Computed properties of Ba2AuO2F (R-3m)

Ba2AuO2F was built from Ba2CuO2F (R-3m; itself a constructed crystal) by replacing Cu by Au.

HSE06: hybrid DFT (our DFT code), gave the structure
r2SCAN: meta-GGA DFT (our DFT code), relaxed for itself
SevenNet-0: machine-learned potential, relaxed for itself
r2SCAN+rVV10: meta-GGA DFT (our DFT code), relaxed for itself

Computing times, on virtual CPUs of a shared AMD EPYC server
Method | k-points | One run
HSE06 (our DFT code) | 7×7×7 | 42 s on 4 CPUs
HSE06 (VASP) | 4×4×4 | not given
r2SCAN (our DFT code) | 7×7×7 | 43 s on 1 CPU
r2SCAN+rVV10 (our DFT code) | 7×7×7 | 22 s on 1 CPU
TASK (VASP) | 7×7×7 | not given
DD-r2SCANH (our DFT code) | 4×4×4 | 73 s on 1 CPU
HSE06+BSE (VASP) | 7×7×7 | not given
SevenNet-0 | n/a | under 1 s on 1 CPU
One run is the wall time to compute the 6-atom cell from scratch, at fixed geometry with those k-points, plus any analysis of its bands, orbitals and charges, which differs between methods. One run of DD-r2SCANH (our DFT code) leaves out the run for its permittivity. Semilocal runs correct the energies, forces and stresses of HSE06 (VASP) for a coarse k-mesh, and a single run's time leaves them out. The time of a method with +BSE in its name includes its semilocal bands and screening, but not the run whose gap it borrows.

data_Ba2AuO2F
_symmetry_space_group_name_H-M 'R-3m'
_symmetry_Int_Tables_number 166
_cell_length_a 4.234
_cell_length_b 4.234
_cell_length_c 26.364
_cell_angle_alpha 90
_cell_angle_beta 90
_cell_angle_gamma 120
loop_
_atom_site_label
_atom_site_fract_x
_atom_site_fract_y
_atom_site_fract_z
O1 0 0 0.0758
F1 0 0 0.5
Au1 0 0 0
Ba1 0 0 0.2321

Ba has 3 F at 2.99 and 3 O at 2.53 Å.

At 0 K, PBEsol in our DFT code finds no imaginary vibration at the zone centre.

Band gap (eV): HSE06 gives 3.60, r2SCAN gives 2.53, r2SCAN+rVV10 gives 2.33
Formation energy (eV/atom): HSE06 gives −2.383, r2SCAN gives −2.518, SevenNet-0 gives −2.339, r2SCAN+rVV10 gives −2.537
Volume per atom (Å³): HSE06 gives 22.73, r2SCAN gives 22.28, SevenNet-0 gives 23.77, r2SCAN+rVV10 gives 21.46
Bulk modulus (GPa): SevenNet-0 gives 47
Harmonic-mean electron mass (m_e): r2SCAN gives 0.732
Shear modulus (GPa): SevenNet-0 gives 8
Debye temperature from elasticity (K): SevenNet-0 gives 136
Highest TO phonon at Γ (cm⁻¹): SevenNet-0 gives 564

In HSE06 the gap is nearly direct; the valence edge is mainly O p and Au d; the conduction edge is mainly Au p, O p and Ba d. The hybrid DD-r2SCANH in our DFT code disagrees on the band gap, giving 4.81 eV. Excitons were added by the Bethe-Salpeter equation (HSE06+BSE, in VASP), on r2SCAN bands moved rigidly to the gap of HSE06. In tests, such excitons' binding energies lay 10 to 90% above those of published calculations. The ions are held still. In a polar crystal their screening weakens the real binding, at times severalfold if it is well under 1 eV. The equation's k-mesh and limited bands can put its refractive index 5% off, or 10% near the absorption edge. HSE06's gap is often 1 to 3 eV too narrow in a wide-gap crystal, and about 1 eV in a thin film, which puts the excitons too low by as much, and an index up to 15% too high. In HSE06+BSE, the lowest direct exciton's binding energy is 0.99 eV, the lowest bright exciton's energy is 2.66 eV and the mean refractive index at 589 nm is 2.04. The binding energy counts from the smallest direct gap, and that exciton is dark or weak.